Relaxed structures: Cmcm Hf3AlN(001) on Fm-3m Cu(111)

4 cells of Hf3AlN(001) on 14 of Cu(111), with [100] along [2-31]; the film is strained by +2.1% and +1.3% in the plane and −0.9% along its normal. The learned potential PET-MAD placed the film on the substrate, for up to three pairs of terminations. DFT then relaxed up to 6 Å on each side of the interface, with the rest of the substrate held and the rest of the film rigid, and the same atoms of each slab alone.

The interface (12 Al, 84 Cu, 36 Hf and 12 N atoms), relaxed in r2SCAN+rVV10:
144
Lattice="-1.262 6.5574 0 -11.3577 -2.1858 0 0 0 38.4" pbc="T T F"
Cu -10.095 -1.462 7.406
Cu -11.357 0.724 7.406
Cu -8.833 0.724 7.406
Cu -6.309 0.724 7.406
Cu -3.785 0.724 7.406
Cu -1.261 0.724 7.406
Cu -10.095 2.909 7.406
Cu -7.571 2.909 7.406
Cu -5.047 2.909 7.406
Cu -2.523 2.909 7.406
Cu -8.833 5.095 7.406
Cu -6.309 5.095 7.406
Cu -3.785 5.095 7.406
Cu -1.261 5.095 7.406
Cu -11.358 -0.734 9.433
Cu -8.834 -0.734 9.433
Cu -6.31 -0.734 9.433
Cu -10.096 1.452 9.433
Cu -7.572 1.452 9.433
Cu -5.048 1.452 9.433
Cu -2.524 1.452 9.433
Cu -11.358 3.638 9.433
Cu -8.834 3.638 9.433
Cu -6.31 3.638 9.433
Cu -3.786 3.638 9.433
Cu -1.262 3.638 9.433
Cu -5.048 5.824 9.433
Cu -2.524 5.824 9.433
Cu -11.353 -2.184 11.466
Cu -10.091 0.002 11.466
Cu -7.567 0.002 11.466
Cu -5.043 0.002 11.466
Cu -2.519 0.002 11.466
Cu -11.353 2.188 11.466
Cu -8.829 2.188 11.466
Cu -6.305 2.188 11.466
Cu -3.781 2.188 11.466
Cu -1.257 2.188 11.466
Cu -10.091 4.374 11.466
Cu -7.567 4.374 11.466
Cu -5.043 4.374 11.466
Cu -2.519 4.374 11.466
Cu -10.093 -1.451 13.508
Cu -7.577 -1.448 13.51
Cu -11.35 0.744 13.546
Cu -3.787 0.749 13.523
Cu -1.252 0.753 13.517
Cu -10.106 2.896 13.499
Cu -7.577 2.897 13.493
Cu -5.02 2.891 13.489
Cu -2.499 2.923 13.506
Cu -6.303 5.094 13.476
Cu -3.772 5.109 13.493
Cu -1.267 5.108 13.529
Cu -8.829 0.738 13.557
Cu -6.291 0.752 13.551
Cu -6.266 3.565 15.438
Cu -6.253 -0.741 15.501
Cu -3.787 -0.702 15.486
Cu -11.344 3.632 15.538
Cu -8.857 3.598 15.486
Cu -3.77 3.659 15.499
Cu -11.326 -0.697 15.572
Cu -8.858 -0.742 15.582
Cu -7.53 1.446 15.632
Cu -2.535 1.487 15.565
Cu -1.299 3.673 15.612
Cu -2.543 5.913 15.56
Cu -10.095 1.449 15.665
Cu -5.029 1.432 15.79
Cu -7.509 4.246 17.34
Cu -5.131 4.403 17.391
Cu -7.503 -0.181 17.505
Cu -11.222 -2.146 17.581
Cu -1.232 2.09 17.61
Cu -9.993 4.225 17.633
Cu -2.68 4.689 17.632
Cu -2.929 0.141 17.683
Cu -8.693 2.098 17.713
Cu -11.494 2.172 17.67
Cu -3.667 2.457 17.663
Cu -10.081 0.04 17.895
Cu -6.141 2.2 18.112
Cu -5.277 -0.421 18.624
Al -10.142 1.968 19.736
Al -4.636 4.623 19.692
Al -9.503 -1.495 19.768
Hf -1.256 0.166 19.849
Al -4.02 1.356 19.767
Hf -7.506 0.703 19.922
Hf -1.889 3.457 19.853
Hf -7.982 3.975 19.85
Hf -5.112 -0.562 21.621
Hf -5.749 2.721 21.648
Hf -11.081 -0.009 21.666
Hf -11.744 3.26 21.732
N -6.896 0.795 22.035
N -7.535 4.082 22.024
N -0.911 0.253 22.053
N -1.539 3.519 22.05
Hf -2.653 1.611 22.323
Hf -3.294 4.89 22.318
Hf -8.032 -1.127 22.356
Hf -8.661 2.172 22.364
Al -3.776 -0.301 24.185
Al -9.776 0.246 24.202
Hf -0.407 0.349 24.21
Hf -6.391 0.897 24.199
Al -4.403 2.978 24.186
Al -10.401 3.524 24.215
Hf -1.039 3.623 24.209
Hf -7.022 4.174 24.198
Hf -8.019 -1.118 26.018
Hf -2.656 1.614 26.018
Hf -8.65 2.16 26.018
Hf -3.287 4.893 26.018
N -0.895 0.252 26.394
N -6.89 0.799 26.394
N -1.526 3.531 26.394
N -7.521 4.077 26.394
Hf -5.132 -0.56 26.761
Hf -11.126 -0.014 26.761
Hf -5.763 2.719 26.761
Hf -11.757 3.265 26.761
Al -9.384 -1.382 28.593
Hf -1.376 0.162 28.575
Hf -7.37 0.708 28.575
Al -4.021 1.351 28.593
Al -10.015 1.897 28.593
Hf -2.007 3.441 28.575
Hf -8.001 3.987 28.575
Al -4.652 4.629 28.593
Hf -5.155 -0.563 30.428
Hf -11.15 -0.017 30.428
Hf -5.787 2.715 30.428
Hf -11.781 3.262 30.428
N -0.95 0.243 30.874
N -6.944 0.79 30.874
N -1.581 3.522 30.874
N -7.575 4.068 30.874
Hf -8.033 -1.125 31.041
Hf -2.669 1.607 31.041
Hf -8.663 2.153 31.041
Hf -3.3 4.886 31.041

The strained slab of Cmcm Hf3AlN(001) alone (12 Al, 36 Hf and 12 N atoms), relaxed in r2SCAN+rVV10:
60
Lattice="-1.262 6.5574 0 -11.3577 -2.1858 0 0 0 25.6" pbc="T T F"
Al -9.354 -1.367 7.145
Al -3.99 1.365 7.145
Al -9.985 1.912 7.145
Al -4.621 4.644 7.145
Hf -1.351 0.173 7.358
Hf -7.346 0.719 7.358
Hf -1.982 3.451 7.358
Hf -7.977 3.998 7.358
Hf -5.079 -0.545 9.039
Hf -11.073 0.002 9.039
Hf -5.71 2.734 9.039
Hf -11.704 3.28 9.039
N -0.89 0.262 9.452
N -6.884 0.808 9.452
N -1.521 3.54 9.452
N -7.515 4.087 9.452
Hf -8.008 -1.108 9.814
Hf -2.645 1.624 9.814
Hf -8.639 2.17 9.814
Hf -3.276 4.902 9.814
Al -3.776 -0.294 11.618
Al -9.77 0.252 11.618
Hf -0.374 0.361 11.615
Hf -6.369 0.907 11.615
Al -4.407 2.985 11.618
Al -10.401 3.531 11.618
Hf -1.005 3.64 11.615
Hf -7 4.186 11.615
Hf -7.999 -1.107 13.427
Hf -2.636 1.625 13.427
Hf -8.63 2.171 13.427
Hf -3.267 4.904 13.427
N -0.875 0.263 13.803
N -6.87 0.81 13.803
N -1.506 3.542 13.803
N -7.501 4.088 13.803
Hf -5.112 -0.549 14.171
Hf -11.106 -0.003 14.171
Hf -5.743 2.73 14.171
Hf -11.737 3.276 14.171
Al -9.364 -1.371 16.002
Hf -1.356 0.173 15.984
Hf -7.35 0.719 15.984
Al -4.001 1.362 16.002
Al -9.995 1.908 16.002
Hf -1.987 3.452 15.984
Hf -7.981 3.998 15.984
Al -4.632 4.64 16.002
Hf -5.136 -0.552 17.837
Hf -11.13 -0.006 17.837
Hf -5.767 2.726 17.837
Hf -11.761 3.273 17.837
N -0.93 0.254 18.283
N -6.924 0.801 18.283
N -1.561 3.533 18.283
N -7.555 4.079 18.283
Hf -8.013 -1.115 18.45
Hf -2.649 1.618 18.45
Hf -8.643 2.164 18.45
Hf -3.28 4.896 18.45

The interface (12 Al, 84 Cu, 36 Hf and 12 N atoms), relaxed in r2SCAN+rVV10:
144
Lattice="-1.262 6.5574 0 -11.3577 -2.1858 0 0 0 38.4" pbc="T T F"
Cu -10.095 -1.462 7.313
Cu -11.357 0.724 7.313
Cu -8.833 0.724 7.313
Cu -6.309 0.724 7.313
Cu -3.785 0.724 7.313
Cu -1.261 0.724 7.313
Cu -10.095 2.909 7.313
Cu -7.571 2.909 7.313
Cu -5.047 2.909 7.313
Cu -2.523 2.909 7.313
Cu -8.833 5.095 7.313
Cu -6.309 5.095 7.313
Cu -3.785 5.095 7.313
Cu -1.261 5.095 7.313
Cu -11.358 -0.734 9.341
Cu -8.834 -0.734 9.341
Cu -6.31 -0.734 9.341
Cu -10.096 1.452 9.341
Cu -7.572 1.452 9.341
Cu -5.048 1.452 9.341
Cu -2.524 1.452 9.341
Cu -11.358 3.638 9.341
Cu -8.834 3.638 9.341
Cu -6.31 3.638 9.341
Cu -3.786 3.638 9.341
Cu -1.262 3.638 9.341
Cu -5.048 5.824 9.341
Cu -2.524 5.824 9.341
Cu -11.353 -2.184 11.373
Cu -10.091 0.002 11.373
Cu -7.567 0.002 11.373
Cu -5.043 0.002 11.373
Cu -2.519 0.002 11.373
Cu -11.353 2.188 11.373
Cu -8.829 2.188 11.373
Cu -6.305 2.188 11.373
Cu -3.781 2.188 11.373
Cu -1.257 2.188 11.373
Cu -10.091 4.374 11.373
Cu -7.567 4.374 11.373
Cu -5.043 4.374 11.373
Cu -2.519 4.374 11.373
Cu -10.086 -1.48 13.441
Cu -7.563 -1.445 13.415
Cu -11.347 0.706 13.394
Cu -8.835 0.721 13.409
Cu -6.299 0.73 13.417
Cu -3.779 0.719 13.43
Cu -1.256 0.739 13.439
Cu -10.102 2.916 13.447
Cu -7.571 2.937 13.415
Cu -5.052 2.91 13.416
Cu -2.531 2.911 13.413
Cu -6.297 5.102 13.426
Cu -3.773 5.105 13.436
Cu -1.253 5.118 13.434
Cu -10.126 1.413 15.44
Cu -7.569 1.478 15.393
Cu -1.226 3.624 15.372
Cu -11.3 -0.772 15.489
Cu -8.836 -0.757 15.471
Cu -6.283 -0.725 15.46
Cu -5.032 1.456 15.475
Cu -2.56 1.463 15.489
Cu -3.823 3.63 15.456
Cu -8.841 3.69 15.457
Cu -6.292 3.661 15.486
Cu -5.035 5.805 15.506
Cu -2.522 5.882 15.49
Cu -11.363 3.617 15.614
Cu -8.889 2.201 17.331
Cu -2.462 4.316 17.285
Cu -7.563 0.05 17.388
Cu -1.189 2.171 17.366
Cu -5.055 0.032 17.53
Cu -6.318 2.21 17.461
Cu -2.584 -0.025 17.605
Cu -7.539 4.383 17.56
Cu -9.984 -0.017 17.663
Cu -11.35 2.118 17.668
Cu -3.812 2.229 17.724
Cu -0.018 0.016 17.82
Cu -10.109 4.295 17.765
Cu -4.993 4.383 17.762
Hf -2.128 1.61 19.731
Hf -8.137 2.187 19.722
Hf -2.788 4.876 19.716
Hf -7.518 -1.07 19.765
N -0.427 0.217 20.124
N -7.099 4.098 20.132
Hf -4.628 -0.568 20.197
N -6.441 0.814 20.154
Hf -5.28 2.722 20.186
N -1.068 3.533 20.184
Hf -10.66 -0.01 20.258
Hf -11.274 3.278 20.294
Al -8.922 -1.369 22.223
Al -3.577 1.348 22.192
Al -9.54 1.892 22.208
Al -4.211 4.619 22.192
Hf -0.923 0.149 22.29
Hf -6.887 0.724 22.291
Hf -1.552 3.434 22.301
Hf -7.536 3.988 22.285
Hf -4.639 -0.559 24.069
Hf -10.639 -0.011 24.075
Hf -5.274 2.723 24.076
Hf -11.266 3.267 24.065
N -0.406 0.257 24.46
N -6.401 0.803 24.46
N -1.037 3.536 24.46
N -7.031 4.082 24.46
Hf -7.53 -1.113 24.842
Hf -2.167 1.619 24.842
Hf -8.161 2.165 24.842
Hf -2.798 4.898 24.842
Hf -11.277 -1.832 26.646
Al -3.311 -0.301 26.633
Al -9.305 0.246 26.633
Hf -5.914 0.9 26.646
Hf -11.908 1.447 26.646
Al -3.942 2.978 26.633
Al -9.936 3.525 26.633
Hf -6.545 4.179 26.646
Hf -7.538 -1.113 28.441
Hf -2.175 1.62 28.441
Hf -8.169 2.166 28.441
Hf -2.806 4.898 28.441
N -0.426 0.257 28.792
N -6.42 0.804 28.792
N -1.056 3.536 28.792
N -7.051 4.082 28.792
Hf -4.639 -0.554 29.209
Hf -10.633 -0.008 29.209
Hf -5.27 2.724 29.209
Hf -11.264 3.271 29.209
Hf -0.908 0.162 30.9
Hf -6.903 0.708 30.9
Hf -1.54 3.44 30.9
Hf -7.534 3.987 30.9
Al -8.934 -1.384 31.11
Al -3.571 1.348 31.11
Al -9.565 1.895 31.11
Al -4.202 4.627 31.11

The strained slab of Cmcm Hf3AlN(001) alone (12 Al, 36 Hf and 12 N atoms), relaxed in r2SCAN+rVV10:
60
Lattice="-1.262 6.5574 0 -11.3577 -2.1858 0 0 0 25.6" pbc="T T F"
Hf -7.571 -1.129 7.142
Hf -2.208 1.603 7.142
Hf -8.202 2.15 7.142
Hf -2.838 4.882 7.142
N -0.481 0.235 7.312
N -6.475 0.781 7.312
N -1.112 3.513 7.312
N -7.106 4.06 7.312
Hf -4.704 -0.578 7.782
Hf -10.698 -0.032 7.782
Hf -5.335 2.7 7.782
Hf -11.329 3.247 7.782
Al -8.922 -1.39 9.587
Hf -0.936 0.147 9.617
Hf -6.93 0.694 9.617
Al -3.559 1.342 9.587
Al -9.553 1.889 9.587
Hf -1.567 3.426 9.617
Hf -7.561 3.972 9.617
Al -4.19 4.621 9.587
Hf -4.647 -0.568 11.421
Hf -10.642 -0.021 11.421
Hf -5.278 2.711 11.421
Hf -11.273 3.258 11.421
N -0.413 0.247 11.798
N -6.407 0.793 11.798
N -1.044 3.526 11.798
N -7.038 4.072 11.798
Hf -7.537 -1.123 12.18
Hf -2.173 1.609 12.18
Hf -8.168 2.155 12.18
Hf -2.804 4.887 12.18
Hf -11.284 -1.842 13.984
Al -3.317 -0.311 13.97
Al -9.312 0.236 13.97
Hf -5.92 0.89 13.984
Hf -11.914 1.437 13.984
Al -3.948 2.968 13.97
Al -9.943 3.514 13.97
Hf -6.551 4.169 13.984
Hf -7.545 -1.123 15.779
Hf -2.181 1.609 15.779
Hf -8.176 2.156 15.779
Hf -2.812 4.888 15.779
N -0.432 0.247 16.13
N -6.426 0.793 16.13
N -1.063 3.526 16.13
N -7.057 4.072 16.13
Hf -4.645 -0.564 16.547
Hf -10.639 -0.018 16.547
Hf -5.276 2.714 16.547
Hf -11.27 3.261 16.547
Hf -0.915 0.151 18.238
Hf -6.909 0.698 18.238
Hf -1.546 3.43 18.238
Hf -7.54 3.977 18.238
Al -8.94 -1.394 18.448
Al -3.577 1.338 18.448
Al -9.571 1.884 18.448
Al -4.208 4.617 18.448
